Relaxed point defects in Ba2NaSm3Ag2O10 (Amm2)

Each is one defect in a periodic cell, named by the atoms that it adds and removes. Nearby atoms may have rearranged, and its site needn't be the most stable one. Unless it was free, the lattice is the bulk crystal's, which may come from another functional.

One Ba vacancy (Ag8Ba7Na4O40Sm12, charge -2), loosely relaxed in r2SCAN:
71
Lattice="-5.9143 0 9.3751 -5.9143 0 -9.3751 -5.9143 -9.4659 0" pbc="T T T"
O -8.866 -2.459 -7.025
Ba -5.916 -2.246 -7.036
Sm -8.904 -4.742 -6.22
O -7.439 -0.144 -5.906
O -4.396 -0.149 -5.906
O -7.316 -6.143 -4.784
O -7.333 -3.387 -4.766
O -10.448 -3.339 -4.845
Ag -11.831 -9.441 -4.669
Sm -8.943 -7.798 -4.748
Sm -8.877 -1.676 -4.701
O -10.356 -6.039 -4.626
O -13.29 -9.409 -3.338
O -10.371 -9.407 -3.339
Na -8.883 -4.815 -2.975
O -14.793 -7.229 -2.377
O -8.864 -7.233 -2.384
Ba -11.83 -6.974 -2.371
Ba -5.912 -7.026 -2.376
Ba -11.831 -2.463 -2.361
Ba -5.914 -2.495 -2.363
O -8.868 -2.273 -2.348
O -2.971 -2.274 -2.345
Sm -14.786 -9.448 -1.569
Sm -8.874 -9.446 -1.569
O -7.378 -4.811 -1.24
O -4.453 -4.811 -1.239
O -13.308 -4.738 -1.227
O -10.343 -4.743 -1.219
O -16.305 -8.106 -0.234
O -7.351 -8.106 -0.243
Ag -11.829 -9.449 -0.073
O -13.244 -8.073 -0.109
O -10.416 -8.07 -0.109
O -10.42 -1.357 -0.052
O -7.313 -1.373 -0.138
O -4.512 -1.368 -0.124
O -1.409 -1.357 -0.054
Ag -5.915 -9.423 0
Sm -8.883 -3.058 0.02
Sm -2.947 -3.059 0.018
Sm -14.849 -6.411 0.065
Sm -8.808 -6.412 0.07
Ag -5.916 -4.794 0.088
Ag -11.828 -4.724 0.074
O -7.439 -4.583 1.331
O -4.394 -4.577 1.331
O -13.304 -4.664 1.376
O -10.362 -4.652 1.385
Na -14.88 -9.412 1.688
Na -8.792 -9.445 1.689
Ba -11.832 -7.205 2.325
O -14.68 -6.956 2.337
O -8.983 -6.953 2.337
O -8.87 -2.457 2.349
Ba -5.92 -2.266 2.291
Sm -8.841 -4.742 3.157
O -13.301 -9.457 3.395
O -10.359 -9.456 3.397
O -7.301 -3.341 4.536
Sm -8.802 -7.799 4.624
O -10.426 -6.14 4.597
Ag -11.83 -4.761 4.628
Ag -5.916 -4.745 4.585
O -10.415 -3.384 4.607
O -7.388 -6.042 4.749
Sm -8.869 -1.675 4.67
Ag -5.917 -0.01 4.702
O -7.396 -0.074 6.009
O -4.437 -0.062 6.01
Na -8.859 -4.815 6.398

One Sm vacancy (Ag8Ba8Na4O40Sm11, charge -3), loosely relaxed in r2SCAN:
71
Lattice="-5.9143 0 9.3751 -5.9143 0 -9.3751 -5.9143 -9.4659 0" pbc="T T T"
Ba -11.541 -7.156 -7.162
O -8.867 -2.447 -6.961
Ba -5.982 -2.257 -7.05
O -8.874 -6.99 -6.768
Sm -8.873 -4.74 -6.245
O -7.374 -0.032 -5.959
O -10.338 -9.433 -5.936
O -10.432 -6.093 -4.719
O -7.313 -6.093 -4.719
O -10.419 -3.358 -4.736
O -7.327 -3.358 -4.73
Ag -11.822 -9.442 -4.645
Sm -8.872 -7.789 -4.56
Sm -8.874 -1.671 -4.639
O -7.383 -0.058 -3.345
O -4.44 -0.032 -3.325
Na -8.871 -4.78 -2.991
Ba -11.832 -2.443 -2.381
Ba -5.909 -2.445 -2.378
O -2.958 -2.275 -2.419
O -8.876 -7.235 -2.295
Ba -12.075 -6.951 -2.268
O -8.875 -2.235 -2.318
Sm -14.786 -9.358 -1.513
Sm -2.958 -0.05 -1.515
O -10.335 -4.76 -1.254
O -7.406 -4.761 -1.256
O -13.178 -4.514 -1.338
O -4.565 -4.516 -1.34
O -16.337 -8.203 -0.1
O -13.236 -8.205 -0.101
O -10.435 -8.112 -0.096
O -7.308 -8.114 -0.103
O -10.472 -1.461 -0.084
O -7.268 -1.463 -0.091
O -4.431 -1.42 -0.087
O -1.481 -1.423 -0.092
Ag -5.885 -0.063 -0.065
Sm -8.87 -6.435 0.003
Sm -2.959 -3.258 -0.027
Sm -8.87 -3.067 -0.008
Ag -11.801 -4.684 0.052
Ag -5.941 -4.683 0.05
O -10.329 -4.78 1.352
O -7.413 -4.78 1.35
O -13.19 -4.534 1.462
O -4.552 -4.53 1.46
Na -14.787 -9.359 1.665
Na -2.958 -0.055 1.67
Ba -12.125 -7.156 2.212
O -8.865 -7.005 2.322
O -8.868 -2.473 2.325
Ba -5.85 -2.258 2.325
Sm -8.871 -4.746 3.127
O -13.322 -9.432 3.438
O -4.457 -0.033 3.415
Sm -8.873 -7.83 4.537
O -10.431 -3.339 4.528
O -7.314 -3.339 4.531
O -10.423 -6.108 4.561
O -7.322 -6.108 4.566
Ag -11.824 -4.73 4.64
Ag -5.92 -4.73 4.64
Ag -11.837 -9.441 4.729
Sm -8.871 -1.668 4.652
O -4.448 -0.052 6.029
O -7.391 -0.032 6.05
Na -8.875 -4.817 6.462
O -8.871 -7.288 6.786
Ba -11.58 -6.951 7.107
Ag -5.943 -0.064 9.309

One interstitial Na atom (Ag8Ba8Na5O40Sm12, charge +1), loosely relaxed in r2SCAN:
73
Lattice="-5.9143 0 9.3751 -5.9143 0 -9.3751 -5.9143 -9.4659 0" pbc="T T T"
Ba -11.806 -7.186 -7.073
O -8.84 -6.882 -7.067
Ba -6.184 -2.332 -7.057
O -8.903 -2.442 -7.049
Sm -8.892 -4.73 -6.26
O -7.388 -0.039 -5.951
O -10.329 -9.385 -5.916
O -10.401 -6.081 -4.805
O -7.28 -6.13 -4.789
O -7.365 -3.381 -4.811
O -10.444 -3.329 -4.783
Sm -8.85 -7.776 -4.678
Sm -8.911 -1.656 -4.677
Ag -11.83 -9.447 -4.647
O -13.315 -9.393 -3.354
O -4.451 -0.006 -3.329
Na -8.866 -4.728 -3.046
O -8.873 -7.205 -2.375
Ba -11.756 -6.965 -2.403
Ba -5.92 -6.983 -2.418
Ba -5.91 -2.456 -2.413
O -2.954 -2.246 -2.372
O -8.761 -2.244 -2.339
Sm -14.786 -9.458 -1.571
Sm -8.874 -9.455 -1.565
O -10.342 -4.758 -1.291
O -13.31 -4.696 -1.296
O -7.382 -4.727 -1.305
O -4.44 -4.715 -1.301
O -7.192 -8.002 -0.164
O -13.108 -7.909 -0.207
O -10.552 -1.541 -0.22
O -4.624 -1.432 -0.16
Ag -11.834 -9.419 -0.101
O -10.326 -8.149 -0.086
Sm -14.783 -6.325 -0.098
Sm -8.872 -3.124 -0.102
O -1.508 -1.287 -0.086
Sm -8.826 -6.405 -0.036
Ag -11.828 -4.722 0.008
Ag -5.913 -4.723 0.001
Sm -3.007 -3.041 -0.045
O -16.15 -8.295 0.123
O -7.486 -1.173 0.09
O -10.346 -4.845 1.309
O -7.393 -4.734 1.297
O -4.441 -4.717 1.303
O -13.319 -4.588 1.3
Na -14.04 -8.752 1.596
Na -9.679 -0.712 1.595
Na -2.968 0 1.688
Ba -11.581 -7.116 2.318
O -8.839 -6.999 2.326
O -8.881 -2.552 2.305
Ba -5.952 -2.255 2.301
Sm -8.858 -4.709 3.112
O -10.348 -9.393 3.44
O -7.398 -0.047 3.448
O -10.379 -6.058 4.565
O -7.302 -6.117 4.589
Ag -11.828 -4.719 4.615
Ag -5.915 -4.723 4.608
O -7.343 -3.364 4.566
O -10.463 -3.306 4.578
Ag -11.828 -9.46 4.732
Sm -8.839 -7.788 4.693
Sm -8.889 -1.663 4.697
O -13.306 -9.453 6.036
O -4.441 -0.055 6.037
Na -8.874 -4.732 6.331
O -8.985 -7.202 7.041
Ba -5.993 -2.48 6.968
Ag -5.906 -0.025 9.272

One interstitial Ag atom (Ag9Ba8Na4O40Sm12, charge +3), loosely relaxed in r2SCAN:
73
Lattice="-5.9143 0 9.3751 -5.9143 0 -9.3751 -5.9143 -9.4659 0" pbc="T T T"
O -8.921 -2.485 -7.034
Ba -6.152 -2.355 -7.037
Sm -8.851 -4.727 -6.254
O -7.404 -0.054 -5.924
O -10.366 -9.388 -5.848
O -10.389 -6.102 -4.897
O -7.286 -6.159 -4.847
O -10.395 -3.353 -4.765
O -7.366 -3.404 -4.809
Sm -8.884 -1.653 -4.672
Ag -11.861 -9.458 -4.6
Sm -8.885 -7.792 -4.605
O -10.395 -9.464 -3.279
O -13.362 -9.4 -3.331
Na -8.842 -4.68 -3.034
O -8.863 -7.174 -2.376
Ba -5.944 -6.988 -2.41
Ba -11.755 -6.933 -2.432
Ba -5.899 -2.497 -2.414
O -2.956 -2.27 -2.36
O -8.716 -2.227 -2.28
Sm -8.873 -9.461 -1.555
Sm -8.937 -0.004 -1.569
O -13.317 -4.723 -1.291
O -10.345 -4.727 -1.299
O -7.378 -4.725 -1.26
O -4.45 -4.719 -1.295
O -13.229 -7.999 -0.27
Ag -11.798 -9.424 -0.171
O -10.352 -8.098 -0.159
O -7.294 -8.058 -0.154
Sm -14.85 -6.319 -0.171
O -10.539 -1.482 -0.246
O -4.578 -1.41 -0.159
Sm -8.818 -6.371 -0.084
Sm -2.975 -3.07 -0.054
O -1.499 -1.342 -0.079
O -16.302 -8.18 -0.04
Ag -11.828 -4.723 0.004
Ag -5.902 -4.739 0.036
Sm -8.9 -3.109 -0.035
O -7.471 -1.13 0.242
O -10.317 -4.782 1.289
O -4.4 -4.838 1.325
O -7.369 -4.658 1.336
O -13.312 -4.646 1.308
Ag -13.694 -8.775 1.612
Na -9.808 -0.609 1.615
Na -2.936 0 1.678
Ba -5.985 -7.221 2.302
O -14.654 -7.09 2.256
Ba -11.407 -7.014 2.331
O -8.802 -6.972 2.319
O -8.973 -2.501 2.322
Ba -5.871 -2.294 2.325
Sm -8.825 -4.686 3.132
O -10.363 -9.393 3.408
O -7.525 -0.084 3.473
O -7.313 -3.344 4.545
O -10.358 -6.062 4.595
O -7.292 -6.102 4.581
Ag -11.831 -4.747 4.623
Ag -5.891 -4.723 4.58
O -10.461 -3.343 4.62
Ag -11.849 -9.431 4.695
Sm -8.819 -7.787 4.706
Sm -8.936 -1.684 4.714
O -13.325 -9.464 6.013
O -4.467 -0.045 5.995
Na -8.886 -4.721 6.312
O -8.941 -7.196 7.024
Ba -6.003 -2.495 6.954
Ag -5.96 -0.025 9.241

One interstitial Ag atom (Ag9Ba8Na4O40Sm12, charge +2, atomic moments summing to 0.9 μB), loosely relaxed in r2SCAN:
73
Lattice="-5.9143 0 9.3751 -5.9143 0 -9.3751 -5.9143 -9.4659 0" pbc="T T T"
O -8.972 -7.001 -7.109
O -8.89 -2.473 -7.047
Ba -6.142 -2.338 -7.042
Sm -8.873 -4.713 -6.258
O -10.368 -9.424 -5.866
O -7.4 -0.051 -5.925
O -7.283 -6.178 -4.878
O -10.391 -6.08 -4.833
O -7.384 -3.415 -4.8
O -10.437 -3.332 -4.819
Sm -8.91 -1.654 -4.69
Sm -8.894 -7.785 -4.589
Ag -5.94 0 -4.607
O -13.348 -9.432 -3.332
O -10.387 -9.439 -3.286
Na -8.877 -4.659 -3.045
O -8.879 -7.181 -2.366
Ba -5.915 -6.998 -2.41
Ba -11.773 -6.949 -2.408
Ba -5.953 -2.477 -2.394
O -8.846 -2.259 -2.358
O -2.964 -2.256 -2.357
Sm -8.91 -0.025 -1.567
Sm -2.961 -0.004 -1.537
O -13.322 -4.71 -1.278
O -10.363 -4.747 -1.303
O -7.385 -4.726 -1.292
O -4.452 -4.73 -1.31
O -13.206 -8 -0.253
O -7.28 -8.057 -0.155
Sm -14.847 -6.329 -0.175
O -10.526 -1.482 -0.198
O -4.562 -1.404 -0.15
Ag -11.807 -9.443 -0.145
O -16.3 -8.175 -0.082
O -10.356 -8.108 -0.096
Sm -8.808 -6.381 -0.091
Sm -8.89 -3.114 -0.068
O -7.391 -1.286 -0.053
O -1.487 -1.341 -0.07
Ag -11.832 -4.733 0.014
Ag -5.91 -4.736 0.01
Sm -2.984 -3.065 -0.039
O -10.305 -4.779 1.283
O -4.418 -4.758 1.303
O -13.31 -4.683 1.326
O -7.375 -4.722 1.312
Na -9.657 -0.622 1.62
Ag -13.638 -8.624 1.708
Na -2.943 -0.014 1.689
Ba -5.973 -7.222 2.303
Ba -11.332 -7.012 2.344
O -8.788 -6.977 2.334
O -8.881 -2.527 2.307
Ba -5.938 -2.281 2.297
Sm -8.817 -4.677 3.131
O -10.375 -9.402 3.415
O -7.52 -0.085 3.516
O -7.286 -6.114 4.602
O -10.345 -6.04 4.61
Ag -11.84 -4.745 4.618
Ag -5.905 -4.721 4.598
O -7.334 -3.356 4.572
O -10.485 -3.323 4.585
Ag -11.85 -9.436 4.72
Sm -8.812 -7.789 4.733
Sm -8.937 -1.686 4.741
O -4.453 -0.005 6
O -13.306 -9.451 6.057
Na -8.881 -4.726 6.323
O -8.928 -7.2 7.021
Ba -5.977 -2.487 6.971
Ag -5.946 -0.024 9.259

One interstitial Ba atom (Ag8Ba9Na4O40Sm12, charge +2), loosely relaxed in r2SCAN:
73
Lattice="-5.9143 0 9.3751 -5.9143 0 -9.3751 -5.9143 -9.4659 0" pbc="T T T"
Ba -11.842 -7.207 -7.084
O -8.822 -6.917 -7.071
Ba -6.704 -2.094 -7.142
Sm -8.904 -4.739 -6.254
O -4.482 -0.199 -5.987
O -13.38 -9.391 -5.913
O -10.39 -6.084 -4.83
O -7.281 -6.016 -4.787
O -10.426 -3.33 -4.761
O -7.367 -3.283 -4.824
Ag -5.914 -0.002 -4.667
Sm -8.83 -7.715 -4.577
Sm -8.949 -1.619 -4.599
O -10.309 -9.376 -3.385
O -13.279 -9.379 -3.347
Na -8.849 -4.721 -3.061
O -8.814 -7.155 -2.364
O -14.765 -7.11 -2.38
Ba -11.815 -6.925 -2.397
Ba -5.865 -6.896 -2.408
Ba -5.91 -2.428 -2.449
O -8.924 -2.206 -2.39
Ba -11.799 -2.476 -2.343
O -3.03 -2.229 -2.345
Sm -14.752 -9.361 -1.638
Sm -8.862 -9.399 -1.507
O -13.267 -4.691 -1.271
O -10.329 -4.747 -1.267
O -7.358 -4.649 -1.32
O -4.426 -4.626 -1.338
O -7.28 -1.278 -0.382
Ag -11.79 -9.388 -0.158
O -16.312 -8.052 -0.188
O -13.157 -7.952 -0.181
Sm -8.777 -3.088 -0.208
O -1.442 -1.334 -0.198
O -7.296 -8.074 -0.128
O -10.365 -8.048 -0.058
Sm -8.838 -6.364 -0.06
Sm -14.749 -6.279 -0.091
Sm -3.04 -3.053 -0.145
O -4.51 -1.32 -0.134
Ag -5.886 -4.727 -0.004
O -10.416 -1.419 0.025
Ag -11.794 -4.636 0.056
O -7.29 -5.159 1.286
O -4.397 -4.737 1.271
O -13.324 -4.59 1.319
O -10.293 -4.496 1.348
Ba -14.628 -9.374 1.562
Na -9.025 -9.223 1.686
O -8.203 -2.658 2.037
Ba -11.717 -7.059 2.332
O -8.942 -6.955 2.336
O -3.139 -2.435 2.303
Na -10.154 -2.295 2.297
Ba -5.743 -2.178 2.327
Sm -8.722 -4.739 3.074
O -10.392 -9.349 3.473
O -13.302 -9.389 3.609
O -10.377 -3.218 4.35
O -7.272 -6.112 4.529
Ag -11.796 -4.604 4.527
O -10.376 -5.97 4.574
Ag -5.896 -4.716 4.624
Sm -8.871 -7.732 4.668
O -7.323 -3.372 4.722
Ag -11.811 -9.404 4.825
Sm -8.791 -1.656 4.907
O -10.312 -9.408 6.059
O -7.334 -0.04 6.164
Na -8.825 -4.77 6.307
Ag -11.806 -9.456 9.256

One interstitial Ba atom (Ag8Ba9Na4O40Sm12, charge +1, atomic moments summing to 1 μB), relaxed in r2SCAN:
73
Lattice="-5.9143 0 9.3751 -5.9143 0 -9.3751 -5.9143 -9.4659 0" pbc="T T T"
Ba -6.731 -2.043 -7.194
O -8.808 -6.915 -7.05
Sm -8.899 -4.734 -6.26
O -4.507 -0.206 -6.004
O -13.395 -9.385 -5.899
O -10.391 -6.083 -4.842
O -7.282 -6.009 -4.769
O -10.418 -3.33 -4.752
O -7.351 -3.275 -4.847
Ag -5.917 -0.001 -4.665
Sm -8.831 -7.713 -4.579
Sm -8.938 -1.621 -4.598
O -10.303 -9.383 -3.398
O -13.264 -9.392 -3.327
Na -8.844 -4.713 -3.062
O -14.705 -7.111 -2.406
O -8.859 -7.148 -2.379
Ba -11.814 -6.927 -2.397
Ba -5.878 -6.926 -2.366
Ba -5.915 -2.42 -2.446
O -3.082 -2.251 -2.379
O -8.894 -2.214 -2.398
Ba -11.787 -2.456 -2.309
Sm -14.761 -9.358 -1.626
Sm -8.847 -9.401 -1.486
O -7.335 -4.68 -1.351
O -4.431 -4.667 -1.355
O -13.253 -4.664 -1.28
O -10.337 -4.719 -1.276
O -7.277 -1.281 -0.362
Ag -11.792 -9.387 -0.153
O -16.228 -7.973 -0.193
O -13.148 -7.948 -0.165
Sm -8.752 -3.097 -0.191
Sm -3.055 -3.059 -0.157
O -1.52 -1.412 -0.226
O -10.378 -8.044 -0.05
O -7.379 -8.033 -0.105
Sm -8.846 -6.356 -0.053
Sm -14.743 -6.275 -0.092
O -4.527 -1.325 -0.147
Ag -5.883 -4.735 -0.016
O -10.34 -1.508 0.044
Ag -11.791 -4.628 0.059
O -7.301 -5.108 1.276
O -4.41 -4.734 1.28
O -13.308 -4.586 1.335
O -10.294 -4.544 1.361
Ba -14.655 -9.374 1.567
Na -9.009 -9.186 1.681
O -8.208 -2.639 2.095
Ba -5.943 -7.207 2.24
Ba -11.725 -7.055 2.336
O -3.149 -2.434 2.317
Na -10.178 -2.333 2.273
Ba -5.738 -2.185 2.324
O -8.95 -6.948 2.359
Sm -8.716 -4.739 3.085
O -10.391 -9.359 3.474
O -13.292 -9.379 3.595
O -10.371 -3.232 4.327
O -7.262 -6.11 4.511
Ag -11.793 -4.607 4.531
O -10.377 -5.972 4.602
Ag -5.889 -4.713 4.628
Sm -8.863 -7.729 4.683
O -7.313 -3.37 4.74
Ag -11.811 -9.405 4.824
Sm -8.796 -1.659 4.893
O -10.308 -9.404 6.06
O -7.343 -0.026 6.157
Na -8.83 -4.76 6.308
Ag -11.792 -9.463 9.237

One interstitial Sm atom (Ag8Ba8Na4O40Sm13, charge +3), loosely relaxed in r2SCAN:
73
Lattice="-5.9143 0 9.3751 -5.9143 0 -9.3751 -5.9143 -9.4659 0" pbc="T T T"
Ba -6.813 -2.033 -7.171
Sm -8.914 -4.765 -6.274
O -4.462 -0.16 -6.107
O -13.401 -9.367 -5.908
O -7.381 -3.293 -4.861
O -10.4 -6.113 -4.835
O -7.285 -6.025 -4.816
O -10.393 -3.364 -4.764
Ag -11.807 -9.457 -4.722
Sm -8.817 -7.727 -4.618
Sm -8.956 -1.645 -4.551
O -10.276 -9.403 -3.463
O -13.224 -9.443 -3.341
Na -8.85 -4.717 -3.059
Ba -5.88 -2.413 -2.465
O -8.825 -7.143 -2.362
Ba -11.77 -6.947 -2.386
Ba -5.895 -6.906 -2.424
Ba -11.83 -2.478 -2.372
O -2.971 -2.25 -2.392
O -14.745 -7.175 -2.343
O -8.904 -2.202 -2.331
Sm -14.743 -9.386 -1.614
Sm -8.848 -9.404 -1.559
O -13.241 -4.719 -1.263
O -4.408 -4.683 -1.329
O -7.333 -4.623 -1.349
O -10.306 -4.718 -1.237
O -4.523 -1.331 -0.252
O -1.406 -1.331 -0.268
O -7.246 -8.054 -0.177
Sm -3.041 -3.067 -0.209
Ag -17.676 -9.458 -0.085
Ag -11.798 -9.398 -0.101
O -10.366 -8.048 -0.103
Sm -14.744 -6.314 -0.079
Sm -8.821 -6.347 -0.065
Sm -8.755 -3.07 -0.149
O -7.351 -1.228 -0.14
O -16.198 -8.148 0.002
Ag -5.883 -4.716 -0.023
O -13.245 -8.066 0.051
Ag -11.779 -4.635 0.074
O -10.306 -1.333 0.183
O -4.434 -4.918 1.286
O -7.366 -4.811 1.258
O -13.314 -4.677 1.335
O -10.273 -4.47 1.365
Sm -14.674 -9.378 1.647
Na -9.036 -9.134 1.671
O -3.196 -2.528 2.194
Ba -5.929 -7.154 2.278
O -14.766 -7.1 2.321
Ba -11.745 -7.055 2.325
O -8.899 -6.915 2.313
Na -10.308 -2.418 2.31
O -8.335 -2.253 2.283
Ba -5.776 -2.231 2.302
Sm -8.747 -4.744 3.117
O -13.224 -9.259 3.404
O -10.307 -9.403 3.491
O -10.386 -3.236 4.402
O -7.289 -6.104 4.546
Ag -11.806 -4.614 4.522
O -10.367 -5.978 4.58
Ag -5.883 -4.732 4.623
Ag -11.803 -9.401 4.744
Sm -8.857 -7.743 4.681
O -7.287 -3.372 4.685
Sm -8.777 -1.657 4.782
O -13.31 -9.457 6.009
O -4.461 0 6.083
Na -8.816 -4.766 6.309

One interstitial Sm atom (Ag8Ba8Na4O40Sm13, charge +2, atomic moments summing to 1 μB), relaxed in r2SCAN:
73
Lattice="-5.9143 0 9.3751 -5.9143 0 -9.3751 -5.9143 -9.4659 0" pbc="T T T"
Ba -6.808 -2.007 -7.201
Sm -8.904 -4.76 -6.275
O -4.46 -0.165 -6.1
O -13.405 -9.364 -5.915
O -10.4 -6.109 -4.852
O -7.375 -3.291 -4.87
O -7.284 -6.026 -4.794
O -10.394 -3.362 -4.758
Ag -11.813 -9.454 -4.723
Sm -8.826 -7.729 -4.615
Sm -8.944 -1.641 -4.563
O -10.295 -9.384 -3.456
O -13.229 -9.445 -3.35
Na -8.85 -4.722 -3.062
Ba -5.876 -2.407 -2.474
O -14.707 -7.173 -2.355
O -8.856 -7.139 -2.381
Ba -11.774 -6.953 -2.39
Ba -5.91 -6.932 -2.394
O -3.048 -2.266 -2.42
Ba -11.836 -2.46 -2.346
O -8.885 -2.204 -2.346
Sm -14.76 -9.387 -1.604
Sm -8.843 -9.406 -1.538
O -4.424 -4.713 -1.351
O -7.322 -4.647 -1.362
O -13.24 -4.696 -1.267
O -10.326 -4.687 -1.271
O -1.5 -1.41 -0.269
Sm -8.74 -3.074 -0.16
Sm -3.049 -3.069 -0.202
O -4.535 -1.338 -0.236
Ag -11.795 -9.397 -0.097
O -10.379 -8.04 -0.098
O -7.334 -7.99 -0.144
Sm -14.734 -6.312 -0.078
Sm -8.84 -6.339 -0.055
O -7.34 -1.228 -0.13
O -16.106 -8.11 -0.004
Ag -5.88 -4.726 -0.028
O -13.22 -8.055 0.054
Ag -11.776 -4.63 0.067
O -10.205 -1.371 0.187
O -4.423 -4.889 1.28
O -7.35 -4.805 1.27
O -10.251 -4.504 1.344
O -13.287 -4.681 1.356
Sm -14.688 -9.375 1.635
Na -9.017 -9.129 1.662
Ba -5.942 -7.163 2.239
O -3.186 -2.522 2.236
O -14.747 -7.092 2.337
Ba -11.748 -7.051 2.334
O -8.908 -6.909 2.342
Na -10.291 -2.449 2.255
O -8.318 -2.273 2.339
Ba -5.773 -2.236 2.304
Sm -8.737 -4.738 3.126
O -13.233 -9.264 3.41
O -10.32 -9.4 3.48
O -10.4 -3.233 4.353
O -7.281 -6.107 4.543
Ag -11.806 -4.615 4.526
O -10.364 -5.97 4.6
Ag -5.882 -4.732 4.633
Ag -11.808 -9.401 4.744
Sm -8.858 -7.741 4.687
O -7.295 -3.382 4.725
Sm -8.787 -1.654 4.775
O -7.395 -0.002 6.021
O -10.368 -9.447 6.072
Na -8.814 -4.767 6.314
Ag -11.773 -9.464 9.264

O in place of one Na atom (Ag8Ba8Na3O41Sm12, charge +1, atomic moments summing to 1.7 μB), loosely relaxed in r2SCAN:
72
Lattice="-5.9143 0 9.3751 -5.9143 0 -9.3751 -5.9143 -9.4659 0" pbc="T T T"
Ba -6.076 -2.2 -7.065
Ba -11.733 -7.265 -7.042
O -8.87 -6.885 -6.995
O -8.873 -2.421 -7.032
Sm -8.874 -4.689 -6.212
O -13.3 -9.423 -5.898
O -10.353 -9.427 -5.837
O -10.457 -3.315 -4.815
O -7.29 -3.323 -4.814
Sm -8.878 -7.791 -4.706
O -10.427 -6.06 -4.746
O -7.315 -6.068 -4.749
Sm -8.868 -1.654 -4.654
Ag -5.928 -0.003 -4.569
O -7.432 -0.051 -3.294
O -4.459 -0.063 -3.251
Na -8.871 -4.841 -3.044
Ba -11.831 -6.972 -2.366
Ba -5.913 -6.966 -2.357
Ba -11.846 -2.496 -2.385
Ba -5.896 -2.49 -2.391
O -8.878 -2.353 -2.396
O -14.785 -7.216 -2.349
O -8.867 -7.238 -2.333
O -2.957 -2.33 -2.347
Sm -14.785 -9.436 -1.465
Sm -8.875 -9.443 -1.491
O -10.364 -4.793 -1.27
O -7.379 -4.786 -1.273
O -13.3 -4.779 -1.203
O -4.444 -4.775 -1.204
Sm -8.866 -3.12 -0.281
O -13.199 -8.058 -0.152
O -10.478 -1.441 -0.227
O -7.271 -1.44 -0.229
O -16.375 -8.06 -0.15
O -4.496 -1.382 -0.114
O -1.422 -1.381 -0.114
Ag -5.912 -0.008 -0.106
O -10.418 -8.089 -0.048
O -7.328 -8.092 -0.043
Sm -8.873 -6.404 -0.005
Sm -2.959 -3.084 0.003
Sm -14.787 -6.424 0.053
Ag -11.806 -4.693 0.081
Ag -5.937 -4.693 0.079
O -10.285 -4.478 1.341
O -7.458 -4.49 1.341
O -13.277 -4.653 1.392
O -4.467 -4.659 1.39
Na -8.872 -9.378 1.732
O -8.971 -0.831 1.749
O -8.844 -2.007 2.174
Ba -11.927 -7.271 2.323
O -8.876 -6.953 2.309
Ba -5.764 -2.196 2.304
Sm -8.872 -4.861 3.131
O -13.308 -9.435 3.543
O -10.361 -9.423 3.479
O -10.375 -3.313 4.389
O -7.373 -3.314 4.394
O -10.408 -6.104 4.589
O -7.331 -6.102 4.582
Ag -11.799 -4.704 4.564
Ag -5.944 -4.699 4.564
Sm -8.866 -7.819 4.747
Ag -5.904 0 4.808
Sm -8.873 -1.645 4.897
O -7.369 -0.068 6.13
O -4.393 -0.042 6.078
Na -8.871 -4.84 6.419
Ag -5.92 -0.009 9.271

O in place of one Na atom (Ag8Ba8Na3O41Sm12, charge -1), loosely relaxed in r2SCAN:
72
Lattice="-5.9143 0 9.3751 -5.9143 0 -9.3751 -5.9143 -9.4659 0" pbc="T T T"
Ba -11.746 -7.256 -7.055
O -8.871 -2.439 -7.057
Ba -5.882 -2.156 -7.073
O -8.874 -6.892 -7.001
Sm -8.873 -4.671 -6.22
O -10.39 -9.458 -5.857
O -13.312 -9.434 -5.911
O -7.335 -6.081 -4.753
O -10.449 -3.306 -4.834
O -7.297 -3.307 -4.833
Sm -8.874 -7.791 -4.729
O -10.41 -6.08 -4.75
Ag -11.858 -9.426 -4.566
Sm -8.873 -1.638 -4.643
O -10.362 -9.448 -3.271
O -7.464 -0.003 -3.283
Na -8.872 -4.814 -3.011
Ba -11.82 -6.959 -2.356
Ba -5.926 -6.961 -2.357
Ba -5.881 -2.479 -2.402
O -8.871 -2.33 -2.375
O -2.96 -2.254 -2.398
O -14.787 -7.173 -2.332
O -8.871 -7.189 -2.327
Sm -14.788 -9.44 -1.451
Sm -8.874 -9.43 -1.521
O -10.361 -4.738 -1.266
O -7.385 -4.738 -1.265
O -13.311 -4.716 -1.236
O -4.434 -4.718 -1.235
O -10.537 -1.442 -0.338
O -7.209 -1.442 -0.335
O -16.391 -8.031 -0.162
O -13.185 -8.033 -0.163
Ag -11.812 -9.456 -0.111
Sm -8.873 -3.023 -0.128
O -4.484 -1.36 -0.107
O -1.433 -1.36 -0.111
O -10.415 -8.061 -0.042
O -7.333 -8.063 -0.041
Sm -14.787 -6.407 0.036
Sm -8.874 -6.369 0.018
Sm -2.957 -3.055 0.027
Ag -11.824 -4.706 0.057
Ag -5.922 -4.706 0.058
O -10.323 -4.637 1.335
O -7.423 -4.637 1.334
O -13.298 -4.703 1.368
O -4.448 -4.697 1.369
Na -8.873 -9.397 1.727
O -8.876 -1.158 1.888
Ba -11.917 -7.255 2.319
O -8.872 -6.958 2.34
Ba -5.951 -2.156 2.303
O -8.873 -2.531 2.35
Sm -8.873 -4.816 3.147
O -13.27 -9.459 3.514
O -10.347 -9.436 3.466
O -10.402 -3.337 4.478
O -7.346 -3.338 4.474
O -10.419 -6.108 4.595
O -7.327 -6.109 4.594
Ag -11.821 -4.71 4.594
Ag -5.925 -4.71 4.594
Sm -8.873 -1.614 4.733
Ag -11.804 -9.427 4.808
Sm -8.874 -7.819 4.753
O -13.304 -9.451 6.1
O -4.373 -0.001 6.095
Na -8.873 -4.773 6.408
Ba -5.952 -2.478 6.973
Ag -11.849 -9.456 9.264
